Relaxed surfaces of TiSnPt6 (R-3m)

Miller indices refer to the conventional cell with roughly a = 5.6 Å, c = 27.5 Å. A slab's termination, or an adsorbate's site, needn't be the most stable one. Unless it was free, the lattice is the bulk crystal's, which may come from another functional.

A (0001) slab with CO added as an adsorbate (1 C, 1 O, 12 Pt, 2 Sn and 2 Ti atoms), relaxed in RPBE with the first 8 atoms held:
18
Lattice="5.7015 0 0 -2.8507 4.9376 0 0 0 21.7104" pbc="T T F"
Sn 0 0 5.883
Pt -1.39 2.489 6.237
Pt 1.39 2.489 6.237
Pt 0 4.896 6.237
Ti 0 3.292 8.422
Pt 1.444 0.834 8.51
Pt 4.258 0.834 8.51
Pt 2.851 3.271 8.51
Ti 2.875 1.628 10.699
Pt -1.375 4.091 10.662
Pt 0.051 1.659 10.767
Pt 1.441 4.052 10.763
Pt 2.691 0.143 12.933
Pt 4.05 2.568 12.935
Sn 5.524 0.095 13.116
Pt 1.187 2.576 13.302
C 1.223 2.573 15.175
O 1.246 2.563 16.332

A (0001) slab with CO added as an adsorbate (1 C, 1 O, 12 Pt, 2 Sn and 2 Ti atoms), relaxed in RPBE with the first 8 atoms held:
18
Lattice="5.7015 0 0 -2.8507 4.9376 0 0 0 21.7104" pbc="T T F"
Sn 0 0 5.883
Pt -1.39 2.489 6.237
Pt 1.39 2.489 6.237
Pt 0 4.896 6.237
Ti 0 3.292 8.422
Pt 1.444 0.834 8.51
Pt 4.258 0.834 8.51
Pt 2.851 3.271 8.51
Pt 0.023 1.674 10.715
Ti 2.87 1.657 10.694
Pt -1.39 4.12 10.715
Pt 1.409 4.105 10.731
Pt 4.263 2.461 12.976
Pt 2.815 0.025 13.111
Pt 1.429 2.425 13.111
Sn 2.738 4.873 13.139
C 2.298 1.327 14.623
O 2.395 1.383 15.798

A (0001) slab with CO added as an adsorbate (1 C, 1 O, 12 Pt, 2 Sn and 2 Ti atoms), relaxed in RPBE with the first 8 atoms held:
18
Lattice="5.7015 0 0 -2.8507 4.9376 0 0 0 21.7104" pbc="T T F"
Sn 0 0 5.883
Pt -1.39 2.489 6.237
Pt 1.39 2.489 6.237
Pt 0 4.896 6.237
Ti 0 3.292 8.422
Pt 1.444 0.834 8.51
Pt 4.258 0.834 8.51
Pt 2.851 3.271 8.51
Ti 2.851 1.647 10.681
Pt 0.001 1.672 10.725
Pt -1.402 4.102 10.724
Pt 1.405 4.103 10.724
Sn 0.007 0.001 13.12
Pt 2.857 0.034 13.082
Pt 1.459 2.456 13.08
Pt 4.257 2.457 13.085
C 2.867 1.648 14.496
O 2.86 1.648 15.685

A (0001) slab (12 Pt, 2 Sn and 2 Ti atoms), relaxed in RPBE with the first 8 atoms held:
16
Lattice="5.7015 0 0 -2.8507 4.9376 0 0 0 21.7104" pbc="T T F"
Sn 0 0 5.883
Pt -1.39 2.489 6.237
Pt 1.39 2.489 6.237
Pt 0 4.896 6.237
Ti 0 3.292 8.422
Pt 1.444 0.834 8.51
Pt 4.258 0.834 8.51
Pt 2.851 3.271 8.51
Pt 0.002 1.664 10.698
Pt -1.401 4.104 10.699
Pt 1.414 4.098 10.699
Ti 2.857 1.642 10.797
Pt 2.861 0.039 12.972
Pt 1.457 2.441 12.974
Pt 4.239 2.453 12.972
Sn -2.845 4.934 13.319
